Relaxed structures from a DFT study of NH2 adsorbed on Si-terminated PtSi(011) (axes b < a < c)

They can include metastable forms and reference structures, such as a clean host or a free molecule. Learned potentials proposed many of the starting structures, and made any amorphous part.

A slab (H2NPt48Si48), relaxed in rev-vdW-DF2 with the first 48 atoms held:
99
Lattice="13.2958 0 0 -5.9615 11.8844 0 0 0 22.5" pbc="T T F"
Si 6.135 1.099 6
Si 12.101 1.52 6
Si 1.321 4.07 6
Si 7.286 4.491 6
Si -3.494 7.041 6
Si 2.472 7.462 6
Si 4.988 10.012 6
Si -2.342 10.433 6
Pt 3.877 0.831 6.859
Pt 8.06 2.352 6.859
Pt -0.938 3.802 6.859
Pt 3.245 5.323 6.859
Pt 7.544 6.773 6.859
Pt -1.569 8.294 6.859
Pt 2.729 9.744 6.859
Pt 6.912 11.265 6.859
Pt 10.164 0.376 7.21
Pt 1.167 1.826 7.21
Pt 5.35 3.347 7.21
Pt 9.648 4.797 7.21
Pt 0.535 6.318 7.21
Pt 4.834 7.768 7.21
Pt -4.279 9.289 7.21
Pt 0.019 10.739 7.21
Si 7.906 0.108 8.069
Si 10.422 2.658 8.069
Si 3.091 3.079 8.069
Si 5.607 5.629 8.069
Si -1.723 6.051 8.069
Si 0.793 8.601 8.069
Si 6.758 9.022 8.069
Si -4.021 11.572 8.069
Si 4.608 0.151 9.099
Si 7.124 2.701 9.099
Si -0.206 3.122 9.099
Si 2.31 5.672 9.099
Si 8.275 6.093 9.099
Si -2.505 8.643 9.099
Si 3.461 9.065 9.099
Si 5.977 11.615 9.099
Pt 0.567 0.984 9.958
Pt 4.866 2.433 9.958
Pt 9.049 3.955 9.958
Pt 0.051 5.405 9.958
Pt 4.234 6.926 9.958
Pt 8.533 8.376 9.958
Pt -0.58 9.897 9.958
Pt 3.719 11.347 9.958
Pt 6.955 0.471 10.267
Pt 11.175 1.969 10.265
Pt 2.139 3.444 10.265
Pt 6.36 4.935 10.258
Pt -2.674 6.414 10.262
Pt 1.549 7.912 10.264
Pt 5.797 9.389 10.272
Pt -3.265 10.88 10.269
Si 2.846 1.303 11.12
Si 8.946 1.636 11.119
Si -1.969 4.272 11.119
Si 4.128 4.612 11.122
Si 6.505 7.239 11.092
Si -0.683 7.581 11.124
Si 1.701 10.211 11.122
Si 7.793 10.566 11.105
Si -0.425 1.24 12.282
Si 5.538 1.632 12.286
Si 8.055 4.184 12.282
Si 0.72 4.624 12.29
Si 3.247 7.162 12.296
Si 9.217 7.576 12.283
Si -1.583 10.137 12.289
Si 4.404 10.544 12.289
Pt 10.546 0.973 13.042
Pt 5.729 3.939 13.034
Pt 0.915 6.932 13.045
Pt 0.409 11.333 13.043
Pt 1.552 2.441 13.05
Pt 10.027 5.397 13.052
Pt 5.234 8.354 13.104
Pt -3.925 9.883 13.061
Pt 3.576 0.417 13.194
Pt 7.842 1.893 13.2
Pt -1.238 3.401 13.197
Pt 3.025 4.866 13.206
Pt 7.24 6.367 13.165
Pt -1.789 7.847 13.208
Pt 2.455 9.339 13.201
Pt 6.7 10.839 13.197
Si 1.293 0.192 14.149
Si 4.962 6.096 14.138
Si 7.486 8.68 14.123
Si 3.819 2.711 14.167
Si 9.781 3.132 14.16
Si -0.998 5.692 14.171
Si 0.163 9.087 14.157
Si 2.682 11.628 14.168
N 7.742 8.489 15.801
H 7.288 7.753 16.336
H 8.548 8.891 16.272

A slab (H2NPt48Si48), relaxed in rev-vdW-DF2 with the first 48 atoms held:
99
Lattice="13.2958 0 0 -5.9615 11.8844 0 0 0 22.5" pbc="T T F"
Si 6.135 1.099 6
Si 12.101 1.52 6
Si 1.321 4.07 6
Si 7.286 4.491 6
Si -3.494 7.041 6
Si 2.472 7.462 6
Si 4.988 10.012 6
Si -2.342 10.433 6
Pt 3.877 0.831 6.859
Pt 8.06 2.352 6.859
Pt -0.938 3.802 6.859
Pt 3.245 5.323 6.859
Pt 7.544 6.773 6.859
Pt -1.569 8.294 6.859
Pt 2.729 9.744 6.859
Pt 6.912 11.265 6.859
Pt 10.164 0.376 7.21
Pt 1.167 1.826 7.21
Pt 5.35 3.347 7.21
Pt 9.648 4.797 7.21
Pt 0.535 6.318 7.21
Pt 4.834 7.768 7.21
Pt -4.279 9.289 7.21
Pt 0.019 10.739 7.21
Si 7.906 0.108 8.069
Si 10.422 2.658 8.069
Si 3.091 3.079 8.069
Si 5.607 5.629 8.069
Si -1.723 6.051 8.069
Si 0.793 8.601 8.069
Si 6.758 9.022 8.069
Si -4.021 11.572 8.069
Si 4.608 0.151 9.099
Si 7.124 2.701 9.099
Si -0.206 3.122 9.099
Si 2.31 5.672 9.099
Si 8.275 6.093 9.099
Si -2.505 8.643 9.099
Si 3.461 9.065 9.099
Si 5.977 11.615 9.099
Pt 0.567 0.984 9.958
Pt 4.866 2.433 9.958
Pt 9.049 3.955 9.958
Pt 0.051 5.405 9.958
Pt 4.234 6.926 9.958
Pt 8.533 8.376 9.958
Pt -0.58 9.897 9.958
Pt 3.719 11.347 9.958
Pt 6.947 0.469 10.258
Pt 11.181 1.964 10.272
Pt 2.137 3.444 10.265
Pt 6.358 4.943 10.262
Pt -2.68 6.417 10.269
Pt 1.546 7.913 10.265
Pt 5.804 9.389 10.264
Pt -3.271 10.885 10.267
Si 2.84 1.302 11.119
Si 8.942 1.632 11.092
Si -1.957 4.275 11.105
Si 4.128 4.612 11.119
Si 6.508 7.246 11.124
Si -0.685 7.585 11.12
Si 1.698 10.214 11.122
Si 7.791 10.555 11.122
Si -0.458 1.236 12.289
Si 5.517 1.648 12.282
Si 8.027 4.208 12.283
Si 0.726 4.633 12.282
Si 3.237 7.173 12.29
Si 9.197 7.587 12.289
Si -1.598 10.139 12.286
Si 4.373 10.57 12.295
Pt 1.529 2.435 13.042
Pt 5.212 8.383 13.045
Pt -3.923 9.904 13.043
Pt 0.379 11.343 13.034
Pt 10.509 0.997 13.104
Pt 5.717 3.955 13.052
Pt 10.021 5.38 13.061
Pt 0.913 6.938 13.05
Pt 3.564 0.431 13.2
Pt 7.833 1.899 13.165
Pt -1.223 3.421 13.197
Pt 3.022 4.876 13.197
Pt 7.242 6.377 13.208
Pt -1.805 7.84 13.194
Pt 2.42 9.342 13.206
Pt 6.673 10.839 13.201
Si 9.79 3.156 14.122
Si -0.981 5.699 14.148
Si 2.65 11.625 14.138
Si 1.283 0.183 14.168
Si 3.802 2.719 14.159
Si 4.962 6.117 14.172
Si 7.476 8.677 14.157
Si 0.137 9.086 14.167
N 9.503 3.299 15.8
H 9.047 2.564 16.335
H 9.501 4.2 16.272
